Relaxed structures from a DFT study of the reaction SiF4(g) → SiF3* + F* (dissociative adsorption) at the two atoms of one dimer (bare Si and bare Si) on otherwise Cl-covered Si(001)-2×1

They can include metastable forms, forms that only their symmetry keeps from distorting, and reference structures, such as a clean host or a free molecule. Many lattices were held, and may come from another functional. Learned potentials proposed many of the starting structures, and made any amorphous part.

A slab (14 Cl, 4 F, 32 H and 113 Si atoms), relaxed in r2SCAN+rVV10 with the first 64 atoms held:
163
Lattice="15.3748 0 0 0 15.3748 0 0 0 27.5" pbc="T T F"
H 1.922 0.789 6
H 5.766 0.789 6
H 9.609 0.789 6
H 13.453 0.789 6
H 1.922 3.055 6
H 5.766 3.055 6
H 9.609 3.055 6
H 13.453 3.055 6
H 1.922 4.633 6
H 5.766 4.633 6
H 9.609 4.633 6
H 13.453 4.633 6
H 1.922 6.899 6
H 5.766 6.899 6
H 9.609 6.899 6
H 13.453 6.899 6
H 1.922 8.476 6
H 5.766 8.476 6
H 9.609 8.476 6
H 13.453 8.476 6
H 1.922 10.742 6
H 5.766 10.742 6
H 9.609 10.742 6
H 13.453 10.742 6
H 1.922 12.32 6
H 5.766 12.32 6
H 9.609 12.32 6
H 13.453 12.32 6
H 1.922 14.586 6
H 5.766 14.586 6
H 9.609 14.586 6
H 13.453 14.586 6
Si 1.922 1.922 6.968
Si 5.766 1.922 6.968
Si 9.609 1.922 6.968
Si 13.453 1.922 6.968
Si 1.922 5.766 6.968
Si 5.766 5.766 6.968
Si 9.609 5.766 6.968
Si 13.453 5.766 6.968
Si 1.922 9.609 6.968
Si 5.766 9.609 6.968
Si 9.609 9.609 6.968
Si 13.453 9.609 6.968
Si 1.922 13.453 6.968
Si 5.766 13.453 6.968
Si 9.609 13.453 6.968
Si 13.453 13.453 6.968
Si 0 1.922 8.327
Si 3.844 1.922 8.327
Si 7.687 1.922 8.327
Si 11.531 1.922 8.327
Si 0 5.766 8.327
Si 3.844 5.766 8.327
Si 7.687 5.766 8.327
Si 11.531 5.766 8.327
Si 0 9.609 8.327
Si 3.844 9.609 8.327
Si 7.687 9.609 8.327
Si 11.531 9.609 8.327
Si 0 13.453 8.327
Si 3.844 13.453 8.327
Si 7.687 13.453 8.327
Si 11.531 13.453 8.327
Si 3.876 0 9.685
Si 7.661 0 9.686
Si 11.561 0 9.685
Si 15.344 0 9.683
Si 3.871 3.844 9.683
Si 7.651 3.84 9.675
Si 11.564 3.842 9.68
Si 15.339 3.845 9.687
Si 3.873 7.687 9.682
Si 7.666 7.688 9.684
Si 11.567 7.687 9.684
Si 15.342 7.687 9.684
Si 3.871 11.531 9.683
Si 7.651 11.534 9.676
Si 11.564 11.533 9.68
Si 15.338 11.529 9.687
Si 9.605 3.83 10.942
Si 9.604 11.546 10.943
Si 1.922 -0.001 10.961
Si 9.611 0 10.97
Si 1.919 3.843 10.962
Si 1.921 7.686 10.961
Si 9.618 7.688 10.967
Si 1.919 11.529 10.962
Si 5.769 0 11.119
Si 13.454 0 11.117
Si 5.765 3.841 11.114
Si 13.447 3.851 11.127
Si 5.77 7.687 11.108
Si 13.456 7.688 11.124
Si 5.765 11.534 11.114
Si 13.447 11.524 11.128
Si 1.923 1.921 12.283
Si 9.613 1.926 12.285
Si 9.643 5.744 12.266
Si 1.921 5.765 12.283
Si 1.92 9.607 12.283
Si 9.643 9.631 12.267
Si 1.922 13.451 12.282
Si 9.614 13.451 12.287
Si 5.768 1.923 12.516
Si 13.453 1.923 12.514
Si 5.765 5.769 12.504
Si 13.435 5.773 12.533
Si 5.764 9.606 12.504
Si 13.434 9.602 12.533
Si 5.768 13.452 12.516
Si 13.453 13.452 12.514
Si 7.787 5.731 13.743
Si 7.786 9.645 13.743
Si 0.094 1.923 13.764
Si 3.752 1.92 13.762
Si 7.784 1.926 13.768
Si 11.442 1.93 13.768
Si 0.091 5.768 13.764
Si 3.753 5.765 13.76
Si 11.418 5.832 13.796
Si 11.417 9.545 13.798
Si 0.091 9.606 13.764
Si 3.753 9.609 13.761
Si 11.442 13.447 13.771
Si 0.094 13.451 13.763
Si 3.751 13.454 13.762
Si 7.783 13.451 13.769
Si 8.765 7.688 14.54
Si 0.71 -0.001 14.973
Si 3.129 -0.001 14.976
Si 8.403 0.002 14.977
Si 10.822 0.002 14.974
Si 0.716 3.846 14.976
Si 3.135 3.843 14.971
Si 8.434 3.841 14.978
Si 10.851 3.869 14.971
Si 0.719 7.687 14.977
Si 3.14 7.687 14.973
Si 0.714 11.529 14.974
Si 3.133 11.531 14.971
Si 8.432 11.535 14.978
Si 10.849 11.507 14.972
Si 10.975 7.688 15.226
Cl 7.699 0.003 16.911
Cl 11.519 0.009 16.91
Cl 0.025 3.842 16.914
Cl 3.85 3.844 16.901
Cl 7.701 3.894 16.905
Cl 11.528 3.877 16.916
Cl 0.01 7.687 16.91
Cl 3.88 7.686 16.898
Cl 0.021 11.533 16.912
Cl 3.844 11.531 16.903
Cl 7.693 11.479 16.902
Cl 11.525 11.501 16.918
Cl 0.004 15.373 16.906
Cl 3.829 15.373 16.911
F 7.668 7.653 17.008
Si 8.422 7.658 18.395
F 9.327 6.394 18.489
F 9.285 8.95 18.5
F 7.346 7.633 19.521

A slab (14 Cl, 4 F, 32 H and 113 Si atoms), relaxed in r2SCAN+rVV10 with the first 64 atoms held:
163
Lattice="15.3748 0 0 0 15.3748 0 0 0 27.5" pbc="T T F"
H 1.922 0.789 6
H 5.766 0.789 6
H 9.609 0.789 6
H 13.453 0.789 6
H 1.922 3.055 6
H 5.766 3.055 6
H 9.609 3.055 6
H 13.453 3.055 6
H 1.922 4.633 6
H 5.766 4.633 6
H 9.609 4.633 6
H 13.453 4.633 6
H 1.922 6.899 6
H 5.766 6.899 6
H 9.609 6.899 6
H 13.453 6.899 6
H 1.922 8.476 6
H 5.766 8.476 6
H 9.609 8.476 6
H 13.453 8.476 6
H 1.922 10.742 6
H 5.766 10.742 6
H 9.609 10.742 6
H 13.453 10.742 6
H 1.922 12.32 6
H 5.766 12.32 6
H 9.609 12.32 6
H 13.453 12.32 6
H 1.922 14.586 6
H 5.766 14.586 6
H 9.609 14.586 6
H 13.453 14.586 6
Si 1.922 1.922 6.968
Si 5.766 1.922 6.968
Si 9.609 1.922 6.968
Si 13.453 1.922 6.968
Si 1.922 5.766 6.968
Si 5.766 5.766 6.968
Si 9.609 5.766 6.968
Si 13.453 5.766 6.968
Si 1.922 9.609 6.968
Si 5.766 9.609 6.968
Si 9.609 9.609 6.968
Si 13.453 9.609 6.968
Si 1.922 13.453 6.968
Si 5.766 13.453 6.968
Si 9.609 13.453 6.968
Si 13.453 13.453 6.968
Si 0 1.922 8.327
Si 3.844 1.922 8.327
Si 7.687 1.922 8.327
Si 11.531 1.922 8.327
Si 0 5.766 8.327
Si 3.844 5.766 8.327
Si 7.687 5.766 8.327
Si 11.531 5.766 8.327
Si 0 9.609 8.327
Si 3.844 9.609 8.327
Si 7.687 9.609 8.327
Si 11.531 9.609 8.327
Si 0 13.453 8.327
Si 3.844 13.453 8.327
Si 7.687 13.453 8.327
Si 11.531 13.453 8.327
Si 3.871 0 9.682
Si 7.651 0.001 9.679
Si 11.56 0 9.682
Si 15.344 0 9.682
Si 3.875 3.843 9.68
Si 7.66 3.843 9.681
Si 11.562 3.844 9.685
Si 15.343 3.844 9.683
Si 3.874 7.688 9.682
Si 7.662 7.688 9.685
Si 11.564 7.688 9.684
Si 15.344 7.687 9.686
Si 3.87 11.531 9.684
Si 7.655 11.532 9.678
Si 11.562 11.53 9.686
Si 15.342 11.53 9.685
Si 9.603 0.004 10.954
Si 1.922 3.84 10.957
Si 9.609 3.849 10.963
Si 1.923 7.688 10.962
Si 9.616 7.693 10.968
Si 1.917 11.528 10.965
Si 9.604 11.536 10.957
Si 1.92 15.372 10.962
Si 5.761 0 11.114
Si 13.452 -0.001 11.113
Si 5.769 3.839 11.109
Si 13.453 3.848 11.122
Si 5.766 7.688 11.111
Si 13.452 7.689 11.124
Si 5.766 11.534 11.11
Si 13.453 11.525 11.125
Si 1.921 1.92 12.281
Si 9.602 1.923 12.276
Si 1.928 5.761 12.275
Si 9.624 5.769 12.288
Si 1.916 9.606 12.29
Si 9.614 9.621 12.283
Si 1.917 13.45 12.285
Si 9.597 13.46 12.273
Si 5.763 1.921 12.51
Si 13.454 1.921 12.51
Si 5.773 5.76 12.499
Si 13.457 5.77 12.526
Si 5.77 9.613 12.502
Si 13.453 9.603 12.534
Si 5.761 13.454 12.51
Si 13.453 13.453 12.51
Si 11.434 1.918 13.748
Si 3.762 5.753 13.747
Si 11.43 13.459 13.74
Si 0.093 1.917 13.763
Si 3.749 1.921 13.761
Si 7.775 1.919 13.761
Si 0.107 5.766 13.765
Si 7.783 5.766 13.752
Si 11.442 5.764 13.788
Si 0.097 9.594 13.789
Si 3.759 9.618 13.751
Si 7.78 9.611 13.756
Si 11.428 9.612 13.779
Si 0.09 13.449 13.769
Si 3.748 13.449 13.762
Si 7.773 13.459 13.762
Si 8.402 0.002 14.977
Si 10.82 0 14.963
Si 0.71 3.839 14.972
Si 3.13 3.842 14.975
Si 8.391 3.845 14.962
Si 10.809 3.827 14.974
Si 0.767 7.67 14.99
Si 3.182 7.684 14.951
Si 8.397 7.687 14.971
Si 10.811 7.686 14.998
Si 0.708 11.527 14.982
Si 3.128 11.529 14.978
Si 8.387 11.533 14.965
Si 10.802 11.556 14.968
Si 0.716 15.372 14.979
Si 3.135 15.373 14.97
F 7.82 7.68 16.468
Cl 0.028 0 16.917
Cl 3.855 -0.001 16.897
Cl 7.719 0.007 16.916
Cl 11.547 0.009 16.886
Cl 3.823 3.845 16.911
Cl 11.479 3.781 16.914
Cl 15.364 3.833 16.898
Cl 7.678 3.886 16.891
Cl 3.953 7.682 16.857
Cl 3.826 11.528 16.912
Cl 7.683 11.494 16.896
Cl 15.372 11.522 16.911
Cl 11.443 11.688 16.916
Cl 0.194 7.588 16.96
F 12.855 8.958 17.109
Si 11.609 7.987 17.164
F 12.085 6.682 17.907
F 10.501 8.662 18.059

A slab (14 Cl, 4 F, 32 H and 113 Si atoms), relaxed in r2SCAN+rVV10 with the first 64 atoms held:
163
Lattice="15.3748 0 0 0 15.3748 0 0 0 27.5" pbc="T T F"
H 1.922 0.789 6
H 5.766 0.789 6
H 9.609 0.789 6
H 13.453 0.789 6
H 1.922 3.055 6
H 5.766 3.055 6
H 9.609 3.055 6
H 13.453 3.055 6
H 1.922 4.633 6
H 5.766 4.633 6
H 9.609 4.633 6
H 13.453 4.633 6
H 1.922 6.899 6
H 5.766 6.899 6
H 9.609 6.899 6
H 13.453 6.899 6
H 1.922 8.476 6
H 5.766 8.476 6
H 9.609 8.476 6
H 13.453 8.476 6
H 1.922 10.742 6
H 5.766 10.742 6
H 9.609 10.742 6
H 13.453 10.742 6
H 1.922 12.32 6
H 5.766 12.32 6
H 9.609 12.32 6
H 13.453 12.32 6
H 1.922 14.586 6
H 5.766 14.586 6
H 9.609 14.586 6
H 13.453 14.586 6
Si 1.922 1.922 6.968
Si 5.766 1.922 6.968
Si 9.609 1.922 6.968
Si 13.453 1.922 6.968
Si 1.922 5.766 6.968
Si 5.766 5.766 6.968
Si 9.609 5.766 6.968
Si 13.453 5.766 6.968
Si 1.922 9.609 6.968
Si 5.766 9.609 6.968
Si 9.609 9.609 6.968
Si 13.453 9.609 6.968
Si 1.922 13.453 6.968
Si 5.766 13.453 6.968
Si 9.609 13.453 6.968
Si 13.453 13.453 6.968
Si 0 1.922 8.327
Si 3.844 1.922 8.327
Si 7.687 1.922 8.327
Si 11.531 1.922 8.327
Si 0 5.766 8.327
Si 3.844 5.766 8.327
Si 7.687 5.766 8.327
Si 11.531 5.766 8.327
Si 0 9.609 8.327
Si 3.844 9.609 8.327
Si 7.687 9.609 8.327
Si 11.531 9.609 8.327
Si 0 13.453 8.327
Si 3.844 13.453 8.327
Si 7.687 13.453 8.327
Si 11.531 13.453 8.327
Si 3.873 0 9.683
Si 7.657 0 9.685
Si 11.558 0 9.685
Si 15.342 0 9.685
Si 3.879 3.845 9.686
Si 7.656 3.842 9.679
Si 11.569 3.84 9.675
Si 15.347 3.844 9.683
Si 3.876 7.687 9.684
Si 7.655 7.687 9.685
Si 11.552 7.687 9.686
Si 15.344 7.687 9.684
Si 3.879 11.53 9.686
Si 7.655 11.532 9.679
Si 11.569 11.535 9.674
Si 15.347 11.531 9.684
Si 9.617 3.829 10.94
Si 9.616 11.545 10.939
Si 1.921 0 10.962
Si 9.608 0 10.969
Si 1.924 3.844 10.962
Si 1.922 7.688 10.962
Si 9.603 7.686 10.974
Si 1.924 11.532 10.962
Si 5.764 0 11.116
Si 13.449 0 11.12
Si 5.771 3.849 11.125
Si 13.454 3.841 11.116
Si 5.763 7.687 11.122
Si 13.446 7.687 11.113
Si 5.77 11.526 11.124
Si 13.453 11.534 11.115
Si 1.921 1.922 12.283
Si 9.606 1.925 12.283
Si 9.582 5.741 12.272
Si 1.923 5.766 12.283
Si 1.924 9.61 12.283
Si 9.58 9.633 12.268
Si 9.607 13.449 12.283
Si 1.921 13.453 12.284
Si 5.766 1.922 12.513
Si 13.451 1.923 12.518
Si 5.781 5.771 12.528
Si 13.454 5.767 12.51
Si 5.779 9.603 12.528
Si 13.453 9.608 12.509
Si 5.764 13.453 12.512
Si 13.449 13.452 12.519
Si 0.093 1.921 13.766
Si 3.751 1.922 13.761
Si 7.777 1.926 13.767
Si 11.433 1.924 13.767
Si 11.437 5.722 13.76
Si 0.094 5.765 13.763
Si 3.753 5.767 13.762
Si 7.797 5.814 13.79
Si 0.092 9.61 13.761
Si 3.753 9.608 13.764
Si 7.796 9.559 13.786
Si 11.434 9.653 13.757
Si 7.776 13.449 13.763
Si 11.432 13.448 13.769
Si 0.092 13.454 13.764
Si 3.75 13.451 13.763
Si 10.459 7.687 14.532
Si 0.715 0 14.979
Si 3.134 0 14.973
Si 8.396 -0.001 14.973
Si 10.814 -0.001 14.972
Si 0.712 3.843 14.975
Si 3.131 3.845 14.973
Si 10.784 3.83 14.992
Si 8.367 3.86 14.976
Si 0.709 7.688 14.973
Si 3.13 7.687 14.976
Si 0.709 11.531 14.974
Si 3.127 11.529 14.976
Si 8.359 11.514 14.969
Si 10.776 11.542 14.992
Si 8.253 7.688 15.174
Cl 0.019 -0.001 16.915
Cl 3.848 0.001 16.902
Cl 0.013 3.846 16.91
Cl 3.829 3.84 16.908
Cl 7.666 3.865 16.913
Cl 11.511 3.862 16.916
Cl 3.854 7.685 16.902
Cl 15.357 7.69 16.901
Cl 0.002 11.53 16.906
Cl 3.814 11.533 16.915
Cl 7.641 11.51 16.899
Cl 11.491 11.493 16.921
Cl 7.702 15.372 16.91
Cl 11.525 15.371 16.904
F 9.618 6.424 18.216
F 9.445 8.968 18.298
F 7.347 7.533 18.654
Si 8.887 7.632 18.888
F 9.17 7.602 20.424
